Relaxed surfaces of W2Ti13O32 (Pmm2)

Miller indices refer to the conventional cell with roughly a = 6.5 Å, b = 13.0 Å, c = 6.0 Å. A slab's termination, or an adsorbate's site, needn't be the most stable one. Unless it was free, the lattice is the bulk crystal's, which may come from another functional.

A (010) slab (32 O, 13 Ti and 2 W atoms), relaxed in r2SCAN+U with the first 24 atoms held:
47
Lattice="5.946 0 0 0 6.5021 0 0 0 27.2121" pbc="T T F"
O 2.956 0 9.445
O 5.928 0 9.643
Ti 1.408 0 10.73
Ti 4.49 0 10.827
O 1.484 1.997 10.785
O 4.456 1.997 10.783
Ti 2.972 3.251 10.804
O 1.484 4.505 10.785
O 4.456 4.505 10.783
Ti 5.945 3.251 10.891
O 2.979 0 12.083
O 5.937 0 12.105
O 0 3.251 12.787
O 2.971 3.251 12.789
Ti 0.002 0 14.059
Ti 2.971 0 14.059
O 1.479 1.283 14.059
O 4.466 1.286 14.059
Ti 1.507 3.251 14.059
Ti 4.437 3.251 14.059
O 1.479 5.219 14.059
O 4.466 5.217 14.059
O 0 3.251 15.332
O 2.971 3.251 15.33
O 2.842 3.215 6.241
O 5.874 3.253 6.203
O 4.129 5.211 7.2
O 1.583 1.297 7.326
O 4.194 1.299 7.297
W 1.313 3.308 7.321
Ti 4.274 3.311 7.396
O 1.561 5.163 7.351
W 2.943 0.062 7.628
O 0.036 3.246 8.754
O 2.943 3.26 8.802
O 2.973 0 15.977
O 5.945 0 15.984
Ti 2.972 3.251 17.179
Ti 5.945 3.251 17.16
Ti 1.485 0 17.435
Ti 4.461 0 17.434
O 1.488 2.045 17.456
O 4.456 2.045 17.456
O 1.488 4.457 17.456
O 4.457 4.457 17.455
O 0 0 18.505
O 2.973 0 18.502

A (010) slab (32 O, 13 Ti and 2 W atoms), relaxed in r2SCAN+U with the first 13 atoms held:
47
Lattice="5.946 0 0 0 6.5021 0 0 0 27.2121" pbc="T T F"
O 2.842 3.215 6.242
O 5.874 3.253 6.205
O 4.129 5.211 7.201
O 1.583 1.297 7.328
O 4.194 1.299 7.299
W 1.313 3.308 7.322
Ti 4.274 3.311 7.398
O 1.561 5.163 7.353
W 2.943 0.062 7.63
O 0.036 3.246 8.755
O 2.943 3.26 8.804
O 2.956 0 9.447
O 5.928 0 9.645
Ti 5.939 3.242 10.736
Ti 2.962 3.256 10.704
O 1.474 1.996 10.793
O 4.447 1.996 10.777
O 1.471 4.505 10.794
O 4.45 4.504 10.776
Ti 1.329 6.5 10.826
Ti 4.488 -0.001 10.939
O 5.921 0 12.143
O 2.982 6.5 12.077
O 5.935 3.249 12.773
O 2.968 3.251 12.786
Ti 1.482 3.252 13.95
Ti 4.447 3.252 13.96
O 1.474 1.292 14.085
O 4.457 1.294 14.094
O 1.472 5.207 14.085
O 4.457 5.206 14.094
Ti 2.964 0 14.187
Ti 5.939 0.001 14.271
O 2.962 3.25 15.334
O 5.941 3.25 15.336
O 2.964 6.501 16.06
O 5.939 6.501 16.088
Ti 2.964 3.25 17.14
Ti 5.938 3.249 17.14
O 1.479 2.032 17.471
O 4.451 2.032 17.469
O 1.479 4.467 17.471
O 4.451 4.467 17.469
Ti 1.485 6.501 17.557
Ti 4.445 6.501 17.556
O 2.965 6.501 18.618
O 5.937 6.501 18.609

A (010) slab (32 O, 13 Ti and 2 W atoms), relaxed in r2SCAN+U with the first 14 atoms held:
47
Lattice="5.946 0 0 0 6.5021 0 0 0 27.2121" pbc="T T F"
O 0 0 6.205
O 2.973 0 6.208
Ti 1.485 0 7.276
Ti 4.461 0 7.277
O 1.488 2.045 7.255
O 4.456 2.045 7.255
O 1.488 4.457 7.254
O 4.457 4.457 7.255
Ti 2.972 3.251 7.531
Ti 5.945 3.251 7.55
O 2.973 0 8.733
O 5.945 0 8.727
O 0 3.251 9.378
O 2.971 3.251 9.38
Ti 0 0.001 10.531
Ti 2.972 0.001 10.6
O 1.483 1.293 10.686
O 4.462 1.293 10.684
O 1.482 5.209 10.686
O 4.462 5.209 10.684
Ti 1.491 3.252 10.781
Ti 4.452 3.252 10.777
O 2.973 3.252 11.965
O 5.943 3.251 11.98
O 5.943 0.001 12.594
O 2.977 6.5 12.681
Ti 4.541 0 13.83
Ti 1.382 6.5 13.854
O 1.484 1.996 13.983
O 4.455 1.997 13.998
O 1.485 4.507 13.983
O 4.455 4.505 14.001
Ti 0.001 3.246 14.062
Ti 2.97 3.254 14.089
O 5.945 6.498 15.047
O 2.981 0.012 15.266
O 2.928 3.256 16.016
O 0.028 3.252 16.06
W 2.991 0.083 17.053
O 1.634 1.29 17.423
O 4.24 1.307 17.414
Ti 4.394 3.337 17.411
O 1.614 5.153 17.421
W 1.427 3.318 17.499
O 4.167 5.193 17.52
O 2.902 3.2 18.578
O 5.932 3.246 18.583

A (010) slab with H added as an adsorbate (1 H, 32 O, 13 Ti and 2 W atoms, net moment 1 μB), relaxed in r2SCAN+U with the first 13 atoms held:
48
Lattice="5.946 0 0 0 6.5021 0 0 0 27.2121" pbc="T T F"
O 2.842 3.215 6.242
O 5.874 3.253 6.205
O 4.129 5.211 7.201
O 1.583 1.297 7.328
O 4.194 1.299 7.299
W 1.313 3.308 7.322
Ti 4.274 3.311 7.398
O 1.561 5.163 7.353
W 2.943 0.062 7.63
O 0.036 3.246 8.755
O 2.943 3.26 8.804
O 2.956 0 9.447
O 5.928 0 9.645
O 4.446 1.974 10.745
Ti 2.967 3.249 10.73
O 1.48 1.982 10.801
Ti 5.941 3.249 10.783
O 1.472 4.524 10.789
O 4.446 4.521 10.754
Ti 4.55 6.501 10.836
Ti 1.353 6.501 10.852
O 5.925 -0.001 12.135
O 2.961 6.499 12.106
O 5.872 3.245 12.725
O 3.025 3.254 12.735
Ti 4.435 3.246 13.926
Ti 1.478 3.245 14.038
Ti 2.96 6.498 13.97
O 1.472 1.254 14.144
O 4.451 1.267 14.118
O 1.47 5.239 14.125
O 4.449 5.23 14.142
Ti 5.937 6.497 14.311
O 3.009 3.245 15.405
O 5.889 3.247 15.405
O 2.967 0.003 16.179
O 5.931 6.498 16.192
Ti 2.968 3.247 17.171
Ti 5.931 3.255 17.168
O 1.472 2.02 17.532
O 4.451 2.02 17.55
O 1.482 4.482 17.51
O 4.446 4.484 17.547
Ti 1.57 6.501 17.483
Ti 4.354 6.501 17.488
O 2.959 0.006 18.676
O 5.939 6.486 18.75
H 5.942 0.187 19.688

A (010) slab with H added as an adsorbate (1 H, 32 O, 13 Ti and 2 W atoms, net moment 1 μB), relaxed in r2SCAN+U with the first 13 atoms held:
48
Lattice="5.946 0 0 0 6.5021 0 0 0 27.2121" pbc="T T F"
O 2.842 3.215 6.242
O 5.874 3.253 6.205
O 4.129 5.211 7.201
O 1.583 1.297 7.328
O 4.194 1.299 7.299
W 1.313 3.308 7.322
Ti 4.274 3.311 7.398
O 1.561 5.163 7.353
W 2.943 0.062 7.63
O 0.036 3.246 8.755
O 2.943 3.26 8.804
O 2.956 0 9.447
O 5.928 0 9.645
Ti 2.963 3.238 10.729
O 1.489 1.973 10.77
O 4.447 1.974 10.77
Ti 5.942 3.255 10.781
O 1.472 4.526 10.759
O 4.45 4.513 10.779
Ti 1.362 6.5 10.84
Ti 4.557 6.499 10.847
O 2.965 6.495 12.105
O 5.932 6.499 12.132
O 0.049 3.224 12.724
O 2.9 3.271 12.734
Ti 1.485 3.243 13.921
Ti 4.444 3.243 14.036
Ti 2.964 6.497 13.971
O 1.476 1.265 14.133
O 4.45 1.255 14.13
O 1.47 5.227 14.115
O 4.448 5.237 14.154
Ti 5.932 6.493 14.313
O 0.04 3.248 15.403
O 2.908 3.24 15.404
O 2.948 6.497 16.182
O 5.941 6.49 16.194
Ti 2.951 3.238 17.169
Ti 5.935 3.25 17.164
O 4.447 2.011 17.514
O 1.475 4.475 17.538
O 4.445 4.475 17.511
Ti 1.563 6.494 17.492
Ti 4.349 6.493 17.482
O 1.466 2.011 17.56
O 2.963 0 18.677
O 5.926 6.473 18.754
H 5.928 0.177 19.689

A (010) slab with H added as an adsorbate (1 H, 32 O, 13 Ti and 2 W atoms, net moment 1 μB), relaxed in r2SCAN+U with the first 14 atoms held:
48
Lattice="5.946 0 0 0 6.5021 0 0 0 27.2121" pbc="T T F"
O 0 0 6.205
O 2.973 0 6.208
Ti 1.485 0 7.276
Ti 4.461 0 7.277
O 1.488 2.045 7.255
O 4.456 2.045 7.255
O 1.488 4.457 7.254
O 4.457 4.457 7.255
Ti 2.972 3.251 7.531
Ti 5.945 3.251 7.55
O 2.973 0 8.733
O 5.945 0 8.727
O 0 3.251 9.378
O 2.971 3.251 9.38
Ti 0.002 6.494 10.532
Ti 2.974 6.499 10.593
O 1.482 1.29 10.685
O 4.46 1.291 10.687
O 1.483 5.211 10.69
O 4.461 5.212 10.689
Ti 1.483 3.243 10.786
Ti 4.459 3.243 10.782
O 2.97 3.246 11.975
O 5.942 3.248 11.971
O 0.001 0.013 12.602
O 2.979 0.003 12.688
Ti 4.534 0.008 13.814
Ti 1.381 0.012 13.865
O 1.487 1.998 13.986
O 4.451 1.994 14.029
O 1.488 4.512 13.996
O 4.439 4.508 13.98
Ti 2.962 3.263 14.061
Ti 5.939 3.261 14.129
O 0.001 6.484 15.064
O 2.991 6.5 15.264
O 0.001 3.287 16.042
O 2.907 3.272 16.045
W 3.119 0.078 17.046
O 4.34 1.334 17.323
Ti 4.409 3.304 17.414
H 0.73 5.685 17.398
O 1.698 1.204 17.501
W 1.463 3.142 17.516
O 1.59 5.24 17.473
O 4.241 5.23 17.506
O 2.995 3.214 18.587
O 5.934 3.222 18.565

A (010) slab with H added as an adsorbate (1 H, 32 O, 13 Ti and 2 W atoms, net moment 1 μB), relaxed in r2SCAN+U with the first 14 atoms held:
48
Lattice="5.946 0 0 0 6.5021 0 0 0 27.2121" pbc="T T F"
O 0 0 6.205
O 2.973 0 6.208
Ti 1.485 0 7.276
Ti 4.461 0 7.277
O 1.488 2.045 7.255
O 4.456 2.045 7.255
O 1.488 4.457 7.254
O 4.457 4.457 7.255
Ti 2.972 3.251 7.531
Ti 5.945 3.251 7.55
O 2.973 0 8.733
O 5.945 0 8.727
O 0 3.251 9.378
O 2.971 3.251 9.38
Ti 0 0.004 10.534
Ti 2.972 0.003 10.591
O 1.485 1.288 10.693
O 4.462 1.29 10.689
O 1.486 5.211 10.689
O 4.463 5.21 10.683
Ti 1.489 3.256 10.786
Ti 4.464 3.257 10.783
O 0 3.26 11.969
O 2.976 3.251 11.973
O 5.931 6.494 12.607
O 2.976 6.49 12.689
Ti 4.516 6.495 13.817
Ti 1.366 0.001 13.87
O 1.484 1.99 13.963
O 4.467 1.986 14.012
O 1.497 4.502 14.011
O 4.444 4.502 13.997
Ti 0.018 3.249 14.127
Ti 2.983 3.246 14.064
O 5.94 6.476 15.078
O 2.945 0.038 15.253
O 2.973 3.201 16.027
O 0.061 3.251 16.043
W 2.936 0.086 17.045
H 5.253 5.59 16.996
O 4.415 5.184 17.276
O 1.653 1.306 17.408
Ti 4.46 3.122 17.365
O 4.329 1.185 17.489
W 1.512 3.274 17.547
O 1.822 5.223 17.541
O 3.069 3.22 18.574
O 0.02 3.25 18.562

A (010) slab with H added as an adsorbate (1 H, 32 O, 13 Ti and 2 W atoms, net moment 1 μB), relaxed in r2SCAN+U with the first 13 atoms held:
48
Lattice="5.946 0 0 0 6.5021 0 0 0 27.2121" pbc="T T F"
O 2.842 3.215 6.242
O 5.874 3.253 6.205
O 4.129 5.211 7.201
O 1.583 1.297 7.328
O 4.194 1.299 7.299
W 1.313 3.308 7.322
Ti 4.274 3.311 7.398
O 1.561 5.163 7.353
W 2.943 0.062 7.63
O 0.036 3.246 8.755
O 2.943 3.26 8.804
O 2.956 0 9.447
O 5.928 0 9.645
Ti 2.966 3.237 10.734
Ti 1.381 0.001 10.845
Ti 4.544 -0.001 10.835
O 1.485 1.974 10.761
O 4.449 1.978 10.764
Ti 0 3.261 10.778
O 1.472 4.53 10.754
O 4.452 4.516 10.783
O 5.933 0.003 12.138
O 2.957 6.498 12.11
O 0.052 3.23 12.714
O 2.902 3.248 12.725
Ti 1.489 3.237 13.923
Ti 4.452 3.238 14.023
Ti 2.966 6.488 14.045
O 4.451 1.249 14.118
O 1.468 1.262 14.115
O 1.463 5.219 14.097
O 4.456 5.231 14.119
Ti 5.93 6.491 14.179
O 0.04 3.24 15.392
O 2.919 3.242 15.383
O 0.009 6.489 16.129
O 2.928 6.483 16.159
Ti 2.972 3.233 17.149
Ti 0.008 3.232 17.16
Ti 1.507 6.48 17.363
O 1.491 2.009 17.521
O 4.464 2.005 17.503
O 1.494 4.471 17.525
O 4.466 4.468 17.504
Ti 4.585 6.48 17.543
O 0.012 6.499 18.634
O 2.978 6.485 18.733
H 2.905 0.081 19.683

A (010) slab with H added as an adsorbate (1 H, 32 O, 13 Ti and 2 W atoms, net moment 1 μB), relaxed in r2SCAN+U with the first 13 atoms held:
48
Lattice="5.946 0 0 0 6.5021 0 0 0 27.2121" pbc="T T F"
O 2.842 3.215 6.242
O 5.874 3.253 6.205
O 4.129 5.211 7.201
O 1.583 1.297 7.328
O 4.194 1.299 7.299
W 1.313 3.308 7.322
Ti 4.274 3.311 7.398
O 1.561 5.163 7.353
W 2.943 0.062 7.63
O 0.036 3.246 8.755
O 2.943 3.26 8.804
O 2.956 0 9.447
O 5.928 0 9.645
Ti 2.95 3.246 10.733
O 1.485 1.974 10.767
O 4.447 1.976 10.768
Ti 5.929 3.249 10.776
O 1.472 4.527 10.752
O 4.452 4.513 10.778
Ti 4.55 6.499 10.827
Ti 1.389 6.5 10.856
O 2.955 6.493 12.106
O 5.935 6.498 12.138
O 0.049 3.255 12.718
O 2.908 3.257 12.728
Ti 1.491 3.251 13.92
Ti 4.454 3.253 14.024
Ti 2.963 0 14.05
O 1.468 1.276 14.098
O 4.451 1.265 14.102
O 1.465 5.232 14.11
O 4.457 5.244 14.132
Ti 5.93 0.006 14.178
O 0.04 3.247 15.397
O 2.922 3.253 15.383
O 0.013 0.041 16.128
O 2.925 0.026 16.145
Ti 2.976 3.281 17.148
Ti 0.012 3.269 17.164
Ti 1.512 0.018 17.359
Ti 4.589 0.022 17.548
O 1.502 2.056 17.547
O 4.459 2.052 17.531
O 1.494 4.521 17.507
O 4.47 4.517 17.488
O 0.017 0.047 18.633
O 2.981 6.496 18.747
H 2.905 0.458 19.583

A (010) slab with H added as an adsorbate (1 H, 32 O, 13 Ti and 2 W atoms, net moment 1 μB), relaxed in r2SCAN+U with the first 14 atoms held:
48
Lattice="5.946 0 0 0 6.5021 0 0 0 27.2121" pbc="T T F"
O 0 0 6.205
O 2.973 0 6.208
Ti 1.485 0 7.276
Ti 4.461 0 7.277
O 1.488 2.045 7.255
O 4.456 2.045 7.255
O 1.488 4.457 7.254
O 4.457 4.457 7.255
Ti 2.972 3.251 7.531
Ti 5.945 3.251 7.55
O 2.973 0 8.733
O 5.945 0 8.727
O 0 3.251 9.378
O 2.971 3.251 9.38
Ti 0.004 -0.001 10.545
Ti 2.977 6.496 10.6
O 1.483 1.293 10.686
O 4.465 1.294 10.687
O 1.486 5.207 10.683
O 4.462 5.208 10.679
Ti 1.497 3.248 10.769
Ti 4.457 3.248 10.768
O 0 3.253 11.97
O 2.975 3.255 11.958
O 0 6.481 12.613
O 2.975 6.495 12.675
O 1.489 1.994 13.945
Ti 1.411 6.49 13.872
Ti 4.528 6.482 13.853
O 4.454 1.99 13.977
Ti 0.011 3.25 14.021
O 1.474 4.501 13.997
O 4.455 4.495 13.983
Ti 2.982 3.221 14.057
O 0 0.035 15.091
O 2.972 6.489 15.232
O 0.015 3.202 16.029
O 2.94 3.215 15.994
H 0.772 0.908 16.659
W 3.166 6.39 17.074
O 1.526 1.261 17.183
Ti 4.49 3.171 17.363
O 4.331 5.031 17.426
O 1.663 5.15 17.405
O 4.247 1.243 17.504
W 1.494 3.31 17.454
O 0.04 3.169 18.54
O 2.894 3.104 18.552

A (010) slab with H added as an adsorbate (1 H, 32 O, 13 Ti and 2 W atoms, net moment 1 μB), relaxed in r2SCAN+U with the first 14 atoms held:
48
Lattice="5.946 0 0 0 6.5021 0 0 0 27.2121" pbc="T T F"
O 0 0 6.205
O 2.973 0 6.208
Ti 1.485 0 7.276
Ti 4.461 0 7.277
O 1.488 2.045 7.255
O 4.456 2.045 7.255
O 1.488 4.457 7.254
O 4.457 4.457 7.255
Ti 2.972 3.251 7.531
Ti 5.945 3.251 7.55
O 2.973 0 8.733
O 5.945 0 8.727
O 0 3.251 9.378
O 2.971 3.251 9.38
Ti 5.942 0.02 10.547
Ti 2.971 0.019 10.597
O 1.485 1.293 10.68
O 4.465 1.293 10.685
O 1.486 5.207 10.684
O 4.465 5.209 10.685
Ti 1.49 3.275 10.768
Ti 4.449 3.275 10.771
O 2.97 3.249 11.957
O 5.944 3.257 11.968
O 0.011 0.003 12.62
O 2.968 0.001 12.672
Ti 1.461 6.501 13.816
Ti 4.57 6.49 13.918
O 1.48 2 13.973
O 4.474 1.997 13.981
Ti 5.942 3.242 14.017
O 1.491 4.506 13.982
O 4.444 4.505 13.967
Ti 2.971 3.25 14.06
O 0.006 6.465 15.103
O 2.979 0.038 15.235
O 2.969 3.225 15.99
O 5.923 3.279 16.027
H 0.799 5.578 16.518
W 3.155 0.083 17.088
O 1.519 5.212 17.081
Ti 4.432 3.293 17.35
O 1.63 1.348 17.402
W 1.44 3.171 17.456
O 4.256 5.235 17.476
O 4.262 1.452 17.579
O 0.009 3.306 18.545
O 2.843 3.436 18.54

A (010) slab with H added as an adsorbate (1 H, 32 O, 13 Ti and 2 W atoms, net moment 1 μB), relaxed in r2SCAN+U with the first 14 atoms held:
48
Lattice="5.946 0 0 0 6.5021 0 0 0 27.2121" pbc="T T F"
O 0 0 6.205
O 2.973 0 6.208
Ti 1.485 0 7.276
Ti 4.461 0 7.277
O 1.488 2.045 7.255
O 4.456 2.045 7.255
O 1.488 4.457 7.254
O 4.457 4.457 7.255
Ti 2.972 3.251 7.531
Ti 5.945 3.251 7.55
O 2.973 0 8.733
O 5.945 0 8.727
O 0 3.251 9.378
O 2.971 3.251 9.38
Ti 5.943 6.5 10.542
Ti 2.97 0.003 10.558
O 1.482 1.279 10.706
O 4.46 1.279 10.703
O 1.488 5.222 10.709
O 4.461 5.222 10.707
Ti 1.487 3.252 10.799
Ti 4.448 3.25 10.799
O 2.972 3.25 11.966
O 5.943 3.249 11.96
O 2.976 0.016 12.719
O 5.943 6.496 12.688
Ti 1.462 0.027 13.832
Ti 4.481 6.486 13.842
O 1.534 1.949 14.025
O 4.432 1.98 14.048
O 1.51 4.535 14.014
O 4.408 4.561 14.026
Ti 0 3.25 14.076
Ti 2.97 3.268 14.158
O 0.003 0.003 15.225
O 2.968 6.491 15.304
H 0.011 0.531 16.037
O 0.045 3.235 16.144
O 2.936 3.272 16.084
W 2.981 0.062 17.1
O 4.258 1.3 17.403
O 1.626 1.288 17.48
Ti 4.346 3.313 17.483
O 1.6 5.165 17.461
W 1.373 3.323 17.556
O 4.157 5.218 17.597
O 2.887 3.202 18.634
O 5.91 3.249 18.669

A (010) slab with H added as an adsorbate (1 H, 32 O, 13 Ti and 2 W atoms, net moment 1 μB), relaxed in r2SCAN+U with the first 14 atoms held:
48
Lattice="5.946 0 0 0 6.5021 0 0 0 27.2121" pbc="T T F"
O 0 0 6.205
O 2.973 0 6.208
Ti 1.485 0 7.276
Ti 4.461 0 7.277
O 1.488 2.045 7.255
O 4.456 2.045 7.255
O 1.488 4.457 7.254
O 4.457 4.457 7.255
Ti 2.972 3.251 7.531
Ti 5.945 3.251 7.55
O 2.973 0 8.733
O 5.945 0 8.727
O 0 3.251 9.378
O 2.971 3.251 9.38
Ti 5.945 6.498 10.531
Ti 2.974 6.498 10.594
O 1.48 1.29 10.691
O 4.461 1.29 10.689
O 1.484 5.211 10.689
O 4.459 5.211 10.683
Ti 1.489 3.246 10.793
Ti 4.46 3.246 10.777
O 2.976 3.251 11.971
O 5.944 3.253 11.974
O 5.937 6.486 12.6
O 2.971 6.5 12.689
Ti 1.4 6.492 13.822
Ti 4.554 6.486 13.852
O 1.494 1.99 13.967
O 4.459 1.986 14.009
O 1.491 4.505 14.01
O 4.45 4.5 13.998
Ti 0.014 3.244 14.113
Ti 2.984 3.232 14.077
O -0.001 0.01 15.063
O 2.947 6.497 15.261
O 0.042 3.238 16.048
O 2.974 3.217 16.031
W 2.927 6.425 17.045
H 5.266 0.819 17.342
O 4.399 1.247 17.418
Ti 4.463 3.363 17.384
O 1.678 5.168 17.394
O 4.302 5.249 17.434
O 1.755 1.244 17.53
W 1.507 3.208 17.541
O 0.013 3.206 18.567
O 3.05 3.253 18.579

A (010) slab with H added as an adsorbate (1 H, 32 O, 13 Ti and 2 W atoms, net moment 1 μB), relaxed in r2SCAN+U with the first 14 atoms held:
48
Lattice="5.946 0 0 0 6.5021 0 0 0 27.2121" pbc="T T F"
O 0 0 6.205
O 2.973 0 6.208
Ti 1.485 0 7.276
Ti 4.461 0 7.277
O 1.488 2.045 7.255
O 4.456 2.045 7.255
O 1.488 4.457 7.254
O 4.457 4.457 7.255
Ti 2.972 3.251 7.531
Ti 5.945 3.251 7.55
O 2.973 0 8.733
O 5.945 0 8.727
O 0 3.251 9.378
O 2.971 3.251 9.38
Ti 5.943 0.001 10.531
Ti 2.969 0 10.592
O 1.482 1.289 10.691
O 4.46 1.29 10.686
O 1.481 5.212 10.691
O 4.46 5.211 10.686
Ti 1.485 3.252 10.787
Ti 4.458 3.252 10.783
O 2.973 3.249 11.972
O 5.943 3.251 11.973
O 5.93 0.002 12.603
O 2.972 6.496 12.69
Ti 4.524 0 13.823
Ti 1.372 0 13.854
O 1.485 1.991 13.986
O 4.454 1.99 14.005
O 1.493 4.505 13.99
O 4.448 4.505 14.001
Ti 0.012 3.248 14.119
Ti 2.98 3.254 14.075
O 5.94 6.483 15.068
O 2.943 0.017 15.261
O 2.97 3.236 16.031
O 0.044 3.252 16.046
W 2.926 0.076 17.048
H 5.264 5.631 17.185
O 4.404 5.212 17.349
O 1.66 1.315 17.402
Ti 4.464 3.125 17.383
O 4.304 1.211 17.486
W 1.512 3.28 17.543
O 1.782 5.238 17.547
O 3.057 3.232 18.579
O 0.016 3.272 18.564
